Relaxed surfaces of CsCuTiS2Se (P21)

Miller indices refer to the conventional cell with roughly a = 7.6 Å, b = 5.6 Å, c = 7.6 Å, beta = 99.3°. A slab's termination, or an adsorbate's site, needn't be the most stable one. Unless it was free, the lattice is the bulk crystal's, which may come from another functional.

A (001) slab (4 Cs, 4 Cu, 8 S, 4 Se and 4 Ti atoms), relaxed in r2SCAN+rVV10:
24
Lattice="5.5987 0 0 0 7.6022 0 0 0 29.8368" pbc="T T F"
Se 4.262 6.877 8.162
Cs 4.138 3.072 8.823
S 1.336 4.941 9.999
Ti 0.023 6.715 10.051
Cu 2.81 6.678 10.055
S 1.414 1.01 10.315
S 4.214 6.605 11.952
Ti 2.815 0.878 12.215
Cu 5.596 0.922 12.21
S 4.13 2.647 12.371
Cs 1.387 4.57 13.604
Se 1.445 0.69 14.101
Se 4.245 5.632 15.736
Cs 4.186 1.752 16.233
S 1.33 3.675 17.466
Ti 0.015 5.444 17.622
Cu 2.796 5.4 17.627
S 1.415 7.32 17.885
S 4.213 5.312 19.522
S 4.135 1.381 19.838
Cu 0.011 7.246 19.782
Ti 2.823 7.209 19.786
Cs 1.339 3.25 21.013
Se 1.463 7.048 21.675

A (100) slab (4 Cs, 4 Cu, 8 S, 4 Se and 4 Ti atoms), relaxed in r2SCAN+rVV10:
24
Lattice="5.5987 0 0 0 7.6313 0 0 0 29.4966" pbc="T T F"
S 1.329 0.742 8.165
Cs 1.448 4.636 8.525
Ti 0.007 0.892 9.912
Cu 2.785 0.899 9.893
Se 4.253 2.8 9.854
S 4.192 6.638 10.123
S 1.393 0.952 11.834
Ti 2.808 6.712 12.037
Cu 5.589 6.706 12.064
Se 1.448 4.812 12.186
Cs 4.189 2.89 13.59
S 4.131 6.871 13.794
S 1.331 2.035 15.702
Cs 1.389 6.016 15.907
Se 4.247 4.095 17.31
Cu 2.79 2.201 17.432
Ti 0.008 2.194 17.46
S 4.192 0.324 17.662
S 1.393 2.268 19.374
Ti 2.807 0.383 19.585
Cu 5.584 0.376 19.604
Se 1.454 6.106 19.643
Cs 4.247 4.271 20.971
S 4.128 0.533 21.332

A (10-1) slab (4 Cs, 4 Cu, 8 S, 4 Se and 4 Ti atoms), relaxed in r2SCAN+rVV10:
24
Lattice="5.5987 0 0 0 9.8268 0 0 0 26.0599" pbc="T T F"
Cs 4.188 4.843 8.417
Se 1.432 7.151 8.628
S 4.204 0.093 8.784
S 1.356 2.735 8.945
Cu 5.584 8.44 10.049
Ti 2.799 8.47 9.992
Ti 0.028 1.419 10.114
Cu 2.805 1.442 10.125
S 4.112 7.197 11.249
S 1.404 9.788 11.36
Se 4.27 2.705 11.533
Cs 1.384 5.076 12.105
Cs 4.184 9.687 13.955
Se 1.47 2.231 14.527
S 4.203 4.975 14.7
S 1.313 7.565 14.811
Cu 0.006 3.493 15.935
Ti 2.827 3.517 15.945
Cu 2.785 6.323 16.011
Ti 0 6.293 16.067
S 4.155 2.201 17.115
S 1.404 4.843 17.276
Se 4.231 7.612 17.432
Cs 1.388 0.093 17.643

A (011) slab (6 Cs, 6 Cu, 12 S, 6 Se and 6 Ti atoms), relaxed in r2SCAN+rVV10 with the first 15 atoms held:
36
Lattice="7.6022 0 0 -1.2802 9.3778 0 0 0 29.5532" pbc="T T F"
S 3.678 7.602 12.38
Cu 0.914 0.87 12.681
S -0.271 7.888 12.681
Cu 5.408 6.842 13.636
Se 5.632 4.461 13.677
Cs 1.758 4.926 13.949
Cs 4.564 1.121 14.606
Ti -0.399 8.561 14.939
Se 0.69 1.515 14.974
Ti 5.441 5.164 15.9
S 5.313 7.52 15.897
S 1.363 7.89 16.085
S 3.678 4.259 16.872
S -0.271 4.545 17.173
Cu -0.366 6.905 17.173
S 1.199 1.744 8.184
Cu 0.803 3.863 8.26
Se 5.574 7.715 9.135
Cu 7.23 0.601 9.213
Cs 1.757 8.349 9.571
Se 0.779 4.946 10.244
Ti 1.013 2.525 10.411
Cs 4.673 4.473 10.369
S 6.688 1.457 11.285
Ti 5.445 8.464 11.409
S 2.705 1.883 11.656
Cu 5.395 3.464 18.053
Se 5.942 1.169 18.394
Cs 2.165 1.412 18.432
Ti -0.495 5.114 19.46
Se -0.238 7.447 19.545
S 5.05 4.406 20.163
Cs 3.588 7.63 20.333
Ti 6.217 2.363 20.477
S 0.695 3.603 20.628
S 5.494 1.193 22.084

A (110) slab (6 Cs, 6 Cu, 12 S, 6 Se and 6 Ti atoms), relaxed in r2SCAN+rVV10 with the first 15 atoms held:
36
Lattice="7.6313 0 0 1.2753 9.3548 0 0 0 29.6085" pbc="T T F"
S 7.937 6.157 12.448
Cu 7.994 8.544 12.4
Se 4.084 5.928 12.675
Se 4.822 0.136 13.508
Ti 2.188 6.848 13.691
S 2.245 9.208 13.663
Ti 6.719 0.849 14.678
S 6.871 3.05 14.68
Cs 2.907 2.904 14.859
Cs 6 6.439 15.713
S 2.036 6.226 15.802
Cu 2.188 8.485 15.939
S 6.661 0.153 16.933
Cu 6.719 2.54 16.885
Se 4.084 9.279 17.161
Se 2.557 2.67 7.679
Se 6.891 5.198 8.849
Ti 1.485 3.934 9.201
S 2.568 6.023 9.461
Cs 4.062 9.16 9.898
Ti 8.145 6.749 10.149
S 7.908 8.959 10.146
Cs 5.427 2.907 11.013
S 1.649 2.915 11.23
Cu 2.192 5.076 11.57
Se 4.746 3.483 17.958
Ti 0.912 0.806 18.168
S 0.861 3.179 18.284
Cs 2.774 6.239 19.096
Ti 6.566 4.175 19.229
S 6.763 6.46 19.44
Cs 4.7 0.469 20.108
S 0.808 0.115 20.313
Cu 0.384 2.25 20.368
Cu 6.836 5.492 21.355
S 6.471 3.366 21.457

A (210) slab (8 Cs, 8 Cu, 16 S, 8 Se and 8 Ti atoms), relaxed in r2SCAN+rVV10 with the first 14 atoms held:
48
Lattice="7.6313 0 0 1.2753 13.4739 0 0 0 28.9725" pbc="T T F"
Ti 6.719 5.248 12.17
Ti 0.913 1.755 12.356
Cu 6.719 7.577 13.688
Cu 0.912 4.047 13.931
Cs 4.725 2.042 14.399
Se 4.822 8.839 14.418
S 6.661 5.342 14.528
S 0.761 1.871 14.554
S 6.871 11.977 14.553
S 0.97 8.624 14.658
Se 2.809 5.202 14.819
Cs 2.907 11.899 14.771
Ti 6.719 9.901 15.284
Ti 0.913 6.408 15.47
Se 2.738 9.162 8.25
S 6.741 2.427 8.316
Se 7.095 11.942 8.37
Cs 3.108 2.574 8.578
S 2.757 12.967 8.743
Ti 7.028 0.389 9.114
Ti 1.67 10.913 9.197
Cu 6.668 2.821 10.557
Cu 2.334 12.828 11.039
Cs 5.537 10.701 11.211
Se 4.828 4.139 11.381
Cs 2.858 7.327 11.393
S 6.811 7.324 11.449
S 1.775 10.683 11.449
S 6.725 0.627 11.47
S 0.96 3.965 11.529
Se 2.893 0.581 11.887
Cu 6.677 12.228 16.817
Cu 0.934 8.685 17.032
Cs 4.731 6.754 17.385
Se 3.448 0.004 17.511
Cs 1.507 3.063 17.646
S 0.775 6.516 17.685
S 6.681 9.968 17.671
S 5.49 3.292 17.931
Se 2.843 9.883 17.871
S 8.473 13.278 17.908
Ti 5.283 1.071 18.477
Ti 8.574 11.002 18.602
Cu 5.554 3.006 20.057
Cu 8.004 13.086 20.186
Cs 4.673 11.353 20.533
S 5.186 1.026 20.844
S 8.48 11.064 20.837

A (12-1) slab (10 Cs, 10 Cu, 20 S, 10 Se and 10 Ti atoms), relaxed in r2SCAN+rVV10 with the first 25 atoms held:
60
Lattice="9.8268 0 0 0.0451 12.9166 0 0 0 30.8059" pbc="T T F"
Cs 0.138 8.8 12.943
S 7.191 1.694 13.193
Se 2.715 1.873 13.235
S 4.909 8.234 13.232
S 7.572 5.921 14.266
Se 2.221 5.843 14.432
S 0.072 12.358 14.354
Cs 4.843 11.78 14.616
Cu 8.411 1.215 15.044
Cu 6.352 7.666 15.048
Ti 1.39 1.236 15.055
Ti 3.546 7.662 15.071
Cs 5.029 3.555 15.466
S 2.3 9.365 15.715
S 9.8 2.989 15.754
Se 7.651 9.544 15.758
S 2.636 0.676 16.788
S 4.963 7.113 16.877
Se 7.112 0.598 16.955
Cs 9.734 6.535 17.139
Cu 1.416 2.421 17.571
Ti 8.437 2.417 17.593
Cu 3.52 8.887 17.567
Ti 6.326 8.907 17.578
Cs 0.138 11.227 17.988
Se 0.999 11.391 8.055
Se 4.367 3.999 8.474
Cs 4.088 9.54 9.036
Ti 4.555 5.546 10.11
Ti 0.517 11.743 10.222
Se 6.801 6.815 10.301
Cs 4.792 1.152 10.429
S 2.67 6.75 10.447
S 0.133 1.068 10.845
Se 7.965 11.175 11.162
S 2.299 11.12 11.484
Cs 0.149 4.414 11.775
S 4.914 4.546 12.192
Cu 1.456 0.028 12.522
Ti 8.597 0.167 12.455
Cu 3.492 6.421 12.527
Ti 6.209 6.386 12.579
S 7.124 4.094 18.297
Se 2.778 4.288 18.253
S 4.912 10.619 18.337
S 7.595 8.345 19.316
S 0.036 1.931 19.39
Se 2.091 8.325 19.429
Cs 4.731 1.304 19.534
Cu 8.68 3.895 19.805
Ti 1.5 3.682 20.129
Cu 6.071 9.662 20.14
Ti 3.432 10.101 20.141
Cs 4.967 6.095 20.517
S 2.338 11.991 20.757
S 0.05 5.387 20.854
S 2.827 3.199 21.911
S 4.844 9.547 21.953
Cu 3.755 11.398 22.263
Cu 1.289 4.603 22.446

A (12-1) slab (14 Cs, 14 Cu, 28 S, 14 Se and 14 Ti atoms), relaxed in r2SCAN+rVV10 with the first 25 atoms held:
84
Lattice="9.8268 0 0 0.0451 12.9166 0 0 0 35.8513" pbc="T T F"
Cs 5.029 3.555 15.466
S 2.3 9.365 15.715
S 9.8 2.989 15.754
Se 7.651 9.544 15.758
S 2.636 0.676 16.788
S 4.963 7.113 16.877
Se 7.112 0.598 16.955
Cs 9.734 6.535 17.139
Cu 1.416 2.421 17.571
Ti 8.437 2.417 17.593
Cu 3.52 8.887 17.567
Ti 6.326 8.907 17.578
Cs 0.138 11.227 17.988
S 7.191 4.12 18.238
Se 2.715 4.299 18.281
S 4.909 10.661 18.277
S 7.572 8.347 19.311
S 0.027 1.868 19.4
Se 2.221 8.269 19.478
Cs 4.798 1.29 19.662
Cu 8.411 3.642 20.089
Ti 1.39 3.662 20.101
Ti 3.546 10.089 20.116
Cu 6.352 10.092 20.093
Cs 5.029 5.982 20.511
Se 1.093 11.404 8.079
Se 4.119 3.987 8.519
Cs 4.088 9.53 9.08
Ti 4.413 5.55 10.123
Se 6.622 6.874 10.176
Ti 0.582 11.742 10.243
Cs 4.702 1.118 10.385
S 2.559 6.773 10.535
S 0.113 1.072 10.828
Se 8.06 11.081 11.153
S 2.355 11.178 11.538
Cs 0.178 4.372 11.766
S 4.918 4.579 12.196
Ti 8.579 0.125 12.419
Cu 1.485 0.138 12.493
Ti 6.18 6.46 12.488
Cu 3.442 6.38 12.583
Cs 0.216 8.672 12.967
S 7.038 1.507 13.174
Se 2.806 1.917 13.3
S 4.831 8.23 13.259
S 7.718 6.099 14.042
S 0.095 12.414 14.295
Se 2.146 5.834 14.486
Cs 4.824 11.73 14.517
Cu 8.378 1.176 15.008
Cu 6.359 7.683 14.992
Ti 1.398 1.257 15.056
Ti 3.522 7.637 15.094
S 9.769 5.404 20.822
S 2.312 11.789 20.778
Se 7.664 11.99 20.764
S 2.631 3.098 21.832
S 4.984 9.545 21.92
Se 7.148 2.925 22.014
Cs 9.758 8.928 22.214
Cu 1.423 4.873 22.608
Ti 6.351 11.36 22.589
Ti 8.429 4.765 22.663
Cu 3.51 11.276 22.652
Cs 0.145 0.685 23.1
Se 2.789 6.719 23.299
S 4.86 0.114 23.391
S 7.102 6.43 23.368
S 7.635 10.792 24.317
S 0.07 4.331 24.44
Se 2.118 10.71 24.524
Cs 4.722 3.698 24.574
Cu 8.683 6.27 24.857
Ti 1.509 6.104 25.174
Cu 6.101 12.081 25.165
Ti 3.464 12.493 25.218
Cs 5.028 8.502 25.547
S 2.327 1.459 25.864
S 0.032 7.79 25.889
S 2.843 5.647 26.957
S 4.91 11.938 27.001
Cu 3.774 0.865 27.34
Cu 1.29 7.038 27.484
